Relaxed structures: YScSb

In YScSb, a fraction x of the Y atoms was replaced by La. Every composition used one cell of 12 atoms with 4 of these sites, and the atoms and the lattice relaxed.

YScSb (P4/nmm), relaxed in BEEF-vdW (VASP):
{"group": "P4/nmm", "origin": 2, "cell": {"a": 4.343, "c": 8.179}, "sites": [["Sb", "2c", 0.25, 0.25, 0.2657], ["Sc", "2a", 0.25, 0.75, 0], ["Y", "2c", 0.25, 0.25, 0.6519]]}

LaY3Sc4Sb4 (I4mm), relaxed in PBEsol (our DFT code):
{"group": "I4mm", "cell": {"a": 6.119, "c": 16.344}, "sites": [["La", "2a", 0, 0, 0.9271], ["Sb", "2a", 0, 0, 0.1226], ["Sb", "2a", 0, 0, 0.6175], ["Sb", "4b", 0, 0.5, 0.3797], ["Sc", "8c", 0.2497, 0.2497, 0.7492], ["Y", "2a", 0, 0, 0.4244], ["Y", "4b", 0, 0.5, 0.0762]]}

LaYSc2Sb2 (Imma), relaxed in PBEsol (our DFT code):
{"group": "Imma", "cell": {"a": 6.167, "b": 6.179, "c": 16.502}, "sites": [["La", "4e", 0, 0.25, 0.1768], ["Sb", "4e", 0, 0.25, 0.375], ["Sb", "4e", 0, 0.25, 0.8701], ["Sc", "8f", 0.2493, 0, 0], ["Y", "4e", 0, 0.25, 0.6735]]}

LaYSc2Sb2 (Imma), relaxed in BEEF-vdW (VASP):
{"group": "Imma", "cell": {"a": 6.253, "b": 6.264, "c": 16.735}, "sites": [["La", "4e", 0, 0.25, 0.6766], ["Sb", "4e", 0, 0.25, 0.3694], ["Sb", "4e", 0, 0.25, 0.8746], ["Sc", "8f", 0.2493, 0, 0.5], ["Y", "4e", 0, 0.25, 0.1729]]}

LaYSc2Sb2 (Imma), relaxed in HSE06 (our DFT code):
{"group": "Imma", "cell": {"a": 6.233, "b": 6.24, "c": 16.66}, "sites": [["La", "4e", 0, 0.25, 0.1765], ["Sb", "4e", 0, 0.25, 0.3741], ["Sb", "4e", 0, 0.25, 0.8693], ["Sc", "8f", 0.2496, 0, 0], ["Y", "4e", 0, 0.25, 0.6733]]}

La3YSc4Sb4 (I4mm), relaxed in PBEsol (our DFT code):
{"group": "I4mm", "cell": {"a": 6.226, "c": 16.661}, "sites": [["La", "2a", 0, 0, 0.5742], ["La", "4b", 0, 0.5, 0.4267], ["Sb", "2a", 0, 0, 0.3726], ["Sb", "2a", 0, 0, 0.8768], ["Sb", "4b", 0, 0.5, 0.1246], ["Sc", "8c", 0.2497, 0.2497, 0.749], ["Y", "2a", 0, 0, 0.0779]]}

LaScSb (P4/nmm), relaxed in r2SCAN (our DFT code):
{"group": "P4/nmm", "origin": 2, "cell": {"a": 4.499, "c": 8.511}, "sites": [["La", "2c", 0.25, 0.25, 0.6484], ["Sb", "2c", 0.25, 0.25, 0.2449], ["Sc", "2a", 0.25, 0.75, 0]]}

LaScSb (P4/nmm), relaxed in PBEsol (our DFT code):
{"group": "P4/nmm", "origin": 2, "cell": {"a": 4.434, "c": 8.403}, "sites": [["La", "2c", 0.25, 0.25, 0.6478], ["Sb", "2c", 0.25, 0.25, 0.2452], ["Sc", "2a", 0.25, 0.75, 0]]}

LaScSb (P4/nmm), relaxed in BEEF-vdW (VASP):
{"group": "P4/nmm", "origin": 2, "cell": {"a": 4.499, "c": 8.538}, "sites": [["La", "2c", 0.25, 0.25, 0.6489], ["Sb", "2c", 0.25, 0.25, 0.2464], ["Sc", "2a", 0.25, 0.75, 0]]}

LaScSb (P4/nmm), relaxed in HSE06 (our DFT code):
{"group": "P4/nmm", "origin": 2, "cell": {"a": 4.481, "c": 8.503}, "sites": [["La", "2c", 0.25, 0.25, 0.6496], ["Sb", "2c", 0.25, 0.25, 0.2483], ["Sc", "2a", 0.25, 0.75, 0]]}
